Relaxed structures: Hg0.25Zn0.75S0.5Te0.5/Zn0.9375Mg0.0625S0.3125Se0.6875 on GaAs(001)

Each layer is strained to the substrate's lattice, and an alloy is one quasirandom cell.

Bulk Hg0.25Zn0.75S0.5Te0.5, strained in its (001) plane (4 Hg, 8 S, 8 Te and 12 Zn atoms), relaxed in r2SCAN+rVV10:
32
Lattice="7.9917 0 0 0 7.9917 0 0 0 12.1255" pbc="T T T"
Zn 3.975 4.008 0.433
Zn 0.028 4.305 0.553
Zn 4.103 7.936 0.583
Hg 7.908 7.799 0.898
Te 5.956 4.176 2.094
Te 2.034 4.067 2.202
S 5.771 7.795 2.212
Te 2.183 7.971 2.379
Hg 6.018 1.9 3.608
Zn 5.787 6.126 3.821
Zn 1.975 2.08 3.873
Zn 2.195 5.954 3.997
Te 7.936 6.013 5.299
S 4.051 6.033 5.377
Te 0.008 1.941 5.548
Te 3.978 1.971 5.507
Zn 4.144 4.201 6.796
Zn 7.785 4.069 6.993
Zn 3.975 7.786 6.957
Zn 0.017 7.857 7.128
Te 2.035 4.139 8.315
S 5.901 4.197 8.324
S 2.048 7.756 8.323
S 5.937 7.786 8.298
Hg 5.912 1.985 9.592
Hg 2.188 1.832 9.776
Zn 5.952 6.013 9.845
Zn 2.027 6.109 9.997
S 7.954 6.012 11.123
S 4.02 6.034 11.269
Te 7.969 2.051 11.404
S 4.091 1.93 11.484

A superlattice of the two layers (6 Hg, 1 Mg, 19 S, 15 Se, 14 Te and 41 Zn atoms), relaxed in r2SCAN:
96
Lattice="7.9917 0 0 0 7.9917 0 0 0 34.6538" pbc="T T T"
Zn 0.036 3.937 0.612
Zn 3.968 3.966 0.554
Zn 4.063 7.976 0.609
Hg 7.991 7.965 0.821
Te 5.974 4.084 2.143
S 5.822 7.835 2.136
Te 2.023 4.008 2.274
Te 2.184 0.034 2.415
Hg 5.98 1.833 3.689
Zn 5.812 6.146 3.737
Zn 2.023 2.078 3.969
Zn 2.156 5.967 3.97
S 4.056 6.041 5.314
Te 7.917 6.03 5.288
Te 0.012 1.941 5.572
Te 3.993 1.968 5.596
Zn 4.145 4.251 6.789
Zn 7.78 4.083 6.977
Zn 3.984 7.742 6.955
Zn 0.017 7.858 7.13
Te 2.03 4.153 8.301
S 5.901 4.213 8.313
S 2.052 7.766 8.309
S 5.94 7.782 8.291
Hg 5.917 1.994 9.558
Hg 2.187 1.845 9.766
Zn 5.958 6.018 9.837
Zn 2.026 6.128 9.969
S 7.957 6.031 11.095
S 4.024 6.049 11.234
Te 7.959 2.042 11.386
S 4.1 1.934 11.458
Zn 3.972 4.02 12.506
Zn 0.03 4.311 12.622
Zn 4.118 7.937 12.681
Hg 7.847 7.788 13.018
Te 5.952 4.234 14.152
Te 2.034 4.101 14.252
S 5.741 7.799 14.375
Te 2.167 7.946 14.426
Hg 6.016 1.975 15.65
Zn 1.978 2.08 15.84
Zn 5.751 6.086 15.977
Zn 2.188 5.965 16.083
Te 7.948 5.99 17.416
Te 0.049 2.004 17.519
Te 3.94 2.049 17.489
S 3.998 5.992 17.54
Zn 3.968 7.897 18.907
Zn 3.944 4.134 18.999
Zn 0.039 4.034 19.113
Zn 0.022 7.954 19.078
Se 5.946 0.002 20.362
S 2.025 4.025 20.386
Se 5.953 4.004 20.406
Se 2.043 7.973 20.411
Zn 2.027 2.071 21.723
Zn 2.068 5.926 21.743
Zn 5.963 1.981 21.797
Zn 5.916 6.017 21.76
S 0.018 1.994 23.003
Se 7.99 5.994 23.032
S 3.974 1.99 23.059
S 3.989 5.989 23.069
Zn 0.056 0.056 24.347
Zn 7.978 3.928 24.326
Zn 4.004 3.987 24.302
Zn 3.951 7.979 24.338
S 2.003 7.943 25.647
Se 5.998 0.016 25.712
Se 2 4.036 25.681
Se 5.989 3.985 25.723
Zn 1.99 6.064 27.038
Mg 1.987 1.918 27.053
Zn 6 2.004 27.137
Zn 6.004 5.995 27.115
Se 4.02 2.003 28.526
Se 0.026 5.996 28.505
Se 3.974 6.009 28.482
Se 7.963 2 28.567
Zn 4.018 0.013 29.895
Zn 3.928 4.006 29.899
Zn 7.973 7.975 29.934
Zn 0.077 4.014 29.957
Se 5.97 3.992 31.249
Se 2.015 0.014 31.28
Se 5.981 0.002 31.325
S 2.032 3.972 31.271
Zn 2.09 5.934 32.561
Zn 2.017 2.045 32.654
Zn 6.004 2.028 32.7
Zn 5.905 5.962 32.66
S 0.022 2.06 33.914
Se 0.029 5.891 33.855
S 4.003 1.972 33.967
S 3.967 5.985 33.965
